Relaxed structures: Mn2CrGeN

Films of Mn2CrGeN with (100) faces were cut to different thicknesses. Each has the bulk's composition, and bare surfaces. Indices refer to the conventional cell of the ordered crystal (I4/mcm). The in-plane lattice was held at the bulk's, and all atoms relaxed.

Mn2CrGeN (I4/mcm), spin-polarized, relaxed in r2SCAN (doubtful):
{"group": "I4/mcm", "cell": {"a": 5.29, "c": 8.517}, "sites": [["Cr", "4a", 0, 0, 0.25], ["Ge", "4b", 0, 0.5, 0.25], ["Mn", "8h", 0.1825, 0.3175, 0.5], ["N", "4c", 0, 0, 0]]}

The (100) surface of Mn2CrGeN (I4/mcm), 5.2 Å film, spin-polarized, relaxed in PBEsol:
20
Lattice="5.173 0 0 0 7.8793 0 0 0 17.4953" pbc="T T F"
Mn 1.176 0 6.595
Mn 3.997 3.94 6.595
Ge 0 1.97 7.018
Ge 0 5.909 7.018
N 2.688 0 7.584
N 2.485 3.94 7.584
Cr 2.587 1.97 7.902
Cr 2.587 5.909 7.902
Mn 4.387 0 8.243
Mn 0.786 3.94 8.243
Mn 1.801 0 9.252
Mn 3.372 3.94 9.252
Cr 0 1.97 9.593
Cr 0 5.909 9.593
N 0.101 0 9.911
N 5.072 3.94 9.911
Ge 2.587 1.97 10.477
Ge 2.587 5.909 10.477
Mn 3.763 0 10.9
Mn 1.41 3.94 10.9

The (100) surface of Mn2CrGeN (I4/mcm), 5.2 Å film, spin-polarized, relaxed in r2SCAN (doubtful):
20
Lattice="5.2898 0 0 0 8.5156 0 0 0 17.4953" pbc="T T F"
Mn 1.127 0 6.612
Mn 4.163 4.258 6.612
Ge 0 2.129 7.114
Ge 0 6.387 7.114
N 2.712 0 7.568
N 2.577 4.258 7.568
Cr 2.645 2.129 7.791
Cr 2.645 6.387 7.791
Mn 4.406 0 8.247
Mn 0.883 4.258 8.247
Mn 1.761 0 9.248
Mn 3.528 4.258 9.248
Cr 0 2.129 9.704
Cr 0 6.387 9.704
N 0.067 0 9.927
N 5.222 4.258 9.927
Ge 2.645 2.129 10.382
Ge 2.645 6.387 10.382
Mn 3.772 0 10.883
Mn 1.518 4.258 10.883

The (100) surface of Mn2CrGeN (I4/mcm), 7.8 Å film, spin-polarized, relaxed in PBEsol (doubtful):
30
Lattice="5.173 0 0 0 7.8793 0 0 0 20.0817" pbc="T T F"
Mn 1.003 0 6.613
Mn 4.17 3.94 6.613
N 2.639 0 7.381
Ge 0 1.97 7.4
N 2.534 3.94 7.381
Ge 0 5.909 7.4
Cr 2.587 1.97 7.597
Cr 2.587 5.909 7.597
Mn 4.178 0 8.433
Mn 0.995 3.94 8.433
Mn 1.63 0 9.063
Mn 3.543 3.94 9.063
N 0 0 10.041
Cr 0 1.97 10.041
Ge 2.587 1.97 10.041
N 0 3.94 10.041
Cr 0 5.909 10.041
Ge 2.587 5.909 10.041
Mn 3.543 0 11.019
Mn 1.63 3.94 11.019
Mn 0.995 0 11.648
Mn 4.178 3.94 11.648
Cr 2.587 1.97 12.485
Cr 2.587 5.909 12.485
N 2.534 0 12.701
Ge 0 1.97 12.682
N 2.639 3.94 12.701
Ge 0 5.909 12.682
Mn 4.17 0 13.469
Mn 1.003 3.94 13.469

The (100) surface of Mn2CrGeN (I4/mcm), 7.8 Å film, spin-polarized, relaxed in r2SCAN (doubtful):
30
Lattice="5.2898 0 0 0 8.5156 0 0 0 20.0817" pbc="T T F"
Mn 0.97 0 6.389
Mn 4.319 4.258 6.389
Ge 0 2.129 7.174
Ge 0 6.387 7.174
N 2.649 0 7.344
Cr 2.645 2.129 7.283
N 2.641 4.258 7.344
Cr 2.645 6.387 7.283
Mn 4.279 0 8.318
Mn 1.011 4.258 8.318
Mn 1.685 0 9.059
Mn 3.605 4.258 9.059
N 0 0 10.041
Cr 0 2.129 10.041
Ge 2.645 2.129 10.041
N 0 4.258 10.041
Cr 0 6.387 10.041
Ge 2.645 6.387 10.041
Mn 3.605 0 11.022
Mn 1.685 4.258 11.022
Mn 1.011 0 11.764
Mn 4.279 4.258 11.764
N 2.641 0 12.738
N 2.649 4.258 12.738
Cr 2.645 2.129 12.798
Cr 2.645 6.387 12.798
Ge 0 2.129 12.907
Ge 0 6.387 12.907
Mn 4.319 0 13.692
Mn 0.97 4.258 13.692

The (100) surface of Mn2CrGeN (I4/mcm), 10.3 Å film, spin-polarized, relaxed in PBEsol (doubtful):
40
Lattice="5.173 0 0 0 7.8793 0 0 0 22.6681" pbc="T T F"
Mn 1.055 0 6.582
Mn 4.118 3.94 6.582
Ge 0 1.97 7.307
Ge 0 5.909 7.307
N 2.657 0 7.419
N 2.516 3.94 7.419
Cr 2.587 1.97 7.657
Cr 2.587 5.909 7.657
Mn 4.244 0 8.379
Mn 0.929 3.94 8.379
Mn 1.692 0 9.109
Mn 3.481 3.94 9.109
N 0.047 0 9.987
Cr 0 1.97 9.952
N 5.126 3.94 9.987
Cr 0 5.909 9.952
Ge 2.587 1.97 10.141
Ge 2.587 5.909 10.141
Mn 3.631 0 11.058
Mn 1.542 3.94 11.058
Mn 1.044 0 11.61
Mn 4.129 3.94 11.61
Ge 0 1.97 12.527
Ge 0 5.909 12.527
N 2.634 0 12.681
Cr 2.587 1.97 12.716
N 2.539 3.94 12.681
Cr 2.587 5.909 12.716
Mn 4.278 0 13.559
Mn 0.895 3.94 13.559
Mn 1.658 0 14.289
Mn 3.515 3.94 14.289
Cr 0 1.97 15.011
Cr 0 5.909 15.011
N 0.071 0 15.249
N 5.102 3.94 15.249
Ge 2.587 1.97 15.361
Ge 2.587 5.909 15.361
Mn 3.641 0 16.086
Mn 1.532 3.94 16.086

The (100) surface of Mn2CrGeN (I4/mcm), 10.3 Å film, spin-polarized, relaxed in r2SCAN (doubtful):
40
Lattice="5.2898 0 0 0 8.5156 0 0 0 22.6681" pbc="T T F"
Mn 0.997 0 6.366
Mn 4.293 4.258 6.366
Ge 0 2.129 7.109
Ge 0 6.387 7.109
N 2.66 0 7.33
Cr 2.645 2.129 7.312
N 2.63 4.258 7.33
Cr 2.645 6.387 7.312
Mn 4.309 0 8.267
Mn 0.98 4.258 8.267
Mn 1.719 0 9.041
Mn 3.571 4.258 9.041
N 0.015 0 9.971
Cr 0 2.129 9.964
Ge 2.645 2.129 10.017
N 5.274 4.258 9.971
Cr 0 6.387 9.964
Ge 2.645 6.387 10.017
Mn 3.652 0 10.983
Mn 1.638 4.258 10.983
Mn 1.007 0 11.685
Mn 4.283 4.258 11.685
N 2.66 0 12.697
Ge 0 2.129 12.651
Cr 2.645 2.129 12.705
N 2.63 4.258 12.697
Ge 0 6.387 12.651
Cr 2.645 6.387 12.705
Mn 4.364 0 13.627
Mn 0.926 4.258 13.627
Mn 1.664 0 14.401
Mn 3.625 4.258 14.401
N 0.015 0 15.339
N 5.275 4.258 15.339
Cr 0 2.129 15.357
Cr 0 6.387 15.357
Ge 2.645 2.129 15.559
Ge 2.645 6.387 15.559
Mn 3.642 0 16.302
Mn 1.648 4.258 16.302
